Relaxed surfaces of NaPd7O12 (P2/m)

Miller indices refer to the conventional cell with roughly a = 6.2 Å, b = 3.1 Å, c = 12.5 Å, beta = 108.7°. A slab's termination, or an adsorbate's site, needn't be the most stable one. Unless it was free, the lattice is the bulk crystal's, which may come from another functional.

A (001) slab (1 Na, 12 O and 7 Pd atoms, net moment 1.6 μB), relaxed in r2SCAN with the first 8 atoms held:
20
Lattice="3.0659 0 0 0 6.2406 0 0 0 25.1639" pbc="T T F"
O 0 5.457 10.983
Pd 1.533 4.256 11.415
Pd 0 1.117 11.451
O 0 3.039 11.854
O 1.533 4.565 13.333
O 0 0.876 13.403
Pd 1.533 0 14.368
Na 0 3.12 14.368
O 0 2.748 7.418
O 1.533 0.057 7.782
Pd 1.533 2.061 8.465
Pd 0 5.189 8.506
O 1.533 3.995 9.276
O 0 1.341 9.52
O 0 5.336 15.345
O 1.533 1.693 15.414
Pd 0 5.094 17.288
Pd 1.533 1.898 17.398
O 0 3.174 17.49
O 0 0.691 17.814

A (11-2) slab (4 Na, 48 O and 28 Pd atoms, net moment 3.8 μB), relaxed in r2SCAN:
80
Lattice="6.953 0 0 0.5823 12.3793 0 0 0 24.1331" pbc="T T F"
O 2.974 6.082 7.299
O 1.518 3.714 7.423
O 6.883 12.243 7.51
O 7.023 6.412 7.642
O 5.531 9.559 7.597
O 4.147 12.232 7.607
Na 1.557 1.157 7.908
Pd 4.975 1.127 8.134
Pd 3.189 4.374 8.087
Pd 6.799 4.38 8.105
Pd 1.808 7.327 8.124
O 6.481 2.413 8.157
Pd 5.341 7.38 8.182
Pd 3.855 10.398 8.171
Pd 7.168 10.484 8.213
O 4.962 5.154 8.741
O 3.589 8.322 8.74
O 3.55 2.51 8.751
O 2.016 11.156 8.765
O 0.623 8.724 8.906
O 5.038 0.855 10.098
O 7.128 4.468 10.074
O 2.099 0.84 10.211
O 1.776 6.918 10.206
O 4.129 10.642 10.174
O 5.671 7.202 10.348
Na 0.136 2.053 10.67
Pd 3.567 2.074 10.723
Pd 5.366 5.151 10.741
Pd 2.374 11.37 10.733
Pd 1.915 5.088 10.764
Pd 0.439 8.229 10.804
Pd 3.899 8.212 10.786
Pd 5.837 11.393 10.759
O 5.096 3.26 11.118
O 2.151 9.265 11.32
O 2.117 3.25 11.419
O 3.624 5.766 11.446
O 6.054 9.571 11.414
O 0.609 12.076 11.415
O 3.678 1.687 12.714
O 5.768 5.24 12.718
O 7.276 7.745 12.719
O 2.753 11.55 12.688
O 4.226 8.051 12.813
O 0.698 1.677 13.015
Pd 2.478 9.105 13.347
Pd 5.939 9.088 13.329
Pd 2.228 2.863 13.41
Pd 0.541 5.923 13.374
Pd 4.004 5.947 13.4
Pd 1.011 12.166 13.392
Pd 4.462 12.228 13.369
Na 5.658 2.884 13.463
O 0.706 10.114 13.785
O 3.696 4.098 13.922
O 4.601 10.398 13.928
O 0.757 4.083 14.035
O 2.248 6.675 13.959
O 5.62 0.47 14.059
O 5.755 8.592 15.227
O 2.245 2.427 15.382
O 4.361 6.161 15.368
O 2.788 8.995 15.393
O 1.415 12.163 15.392
Pd 6.162 6.833 15.921
Pd 2.605 0.563 16.046
Pd 5.949 0.558 16.028
O 6.266 2.524 15.976
Pd 0.82 3.81 15.999
Pd 2.522 6.918 15.962
Pd 1.036 9.936 15.951
Pd 4.569 9.989 16.01
Na 4.238 3.78 16.225
O 2.23 5.085 16.526
O 0.846 7.757 16.536
O 6.307 10.904 16.491
O 6.447 5.073 16.623
O 4.277 1.224 16.71
O 3.403 11.235 16.834

A (011) slab (4 Na, 48 O and 28 Pd atoms, net moment 5.8 μB), relaxed in r2SCAN with the first 32 atoms held:
80
Lattice="6.2406 0 0 2.1549 12.2042 0 0 0 27.432" pbc="T T F"
O 1.676 0.618 11.38
O 3.489 6.735 11.384
O 7.611 8.157 11.753
Pd 1.985 2.474 11.861
Pd 3.272 8.61 11.87
O 5.194 9 11.971
O 2.249 4.564 12.404
O 3.031 10.5 12.361
Pd 4.198 5.332 12.603
Na 5.275 11.434 12.603
O 5.365 0.164 12.846
O 6.146 6.1 12.802
O 3.202 1.664 13.235
Pd 5.123 2.054 13.336
Pd 6.411 8.19 13.345
O 0.784 2.507 13.454
O 4.907 3.929 13.823
O 6.72 10.046 13.827
Pd 1.077 4.947 14.087
Pd 2.155 11.049 14.087
O 3.831 12.052 14.347
O 3.489 5.965 14.351
O 1.371 7.387 14.72
Pd 1.985 1.703 14.829
Pd 3.272 7.84 14.838
O 5.194 8.23 14.939
O 3.031 9.73 15.328
O 2.249 3.794 15.371
Pd 4.198 4.562 15.571
Na 5.275 10.664 15.571
O 6.146 5.33 15.77
O 7.52 11.598 15.813
O 7.619 11.696 7.098
Pd 6.556 10.401 7.834
Pd 0.491 0.541 8.017
O 1.861 1.823 8.059
O 3.619 7.476 8.422
O 7.587 8.954 8.746
Pd 2.184 3.482 8.938
Pd 3.258 9.273 8.937
O 5.192 9.557 8.942
O 3.078 11.196 9.387
O 2.318 5.349 9.501
Pd 4.226 6.174 9.644
Na 3.142 0.186 9.662
O 5.459 0.959 9.811
O 6.106 6.886 9.899
O 3.246 2.406 10.312
Pd 5.157 2.803 10.433
Pd 6.401 8.904 10.365
O 0.777 3.319 10.541
O 6.708 10.82 10.715
O 4.886 4.695 10.864
Pd 1.073 5.744 11.077
Pd 2.155 11.819 11.078
O 3.195 0.879 16.186
Pd 5.112 1.287 16.258
Pd 6.414 7.393 16.348
O 0.784 1.721 16.408
O 4.925 3.151 16.733
O 6.696 9.257 16.844
Pd 1.076 4.263 17.084
Pd 2.148 10.256 17.08
O 3.523 5.203 17.294
O 3.862 11.213 17.381
O 1.436 6.567 17.59
Pd 3.312 7.138 17.596
Pd 1.996 0.877 17.816
O 5.186 7.334 17.854
O 2.962 8.891 18.193
O 2.26 3.024 18.33
Pd 4.168 3.784 18.548
O 6.107 4.511 18.697
Na 5.273 9.777 18.673
O 7.553 10.843 18.743
Pd 5.036 0.446 19.093
O 3.187 0.233 19.201
O 0.755 0.857 19.391
Pd 0.496 2.783 19.366
O 4.858 2.38 19.772
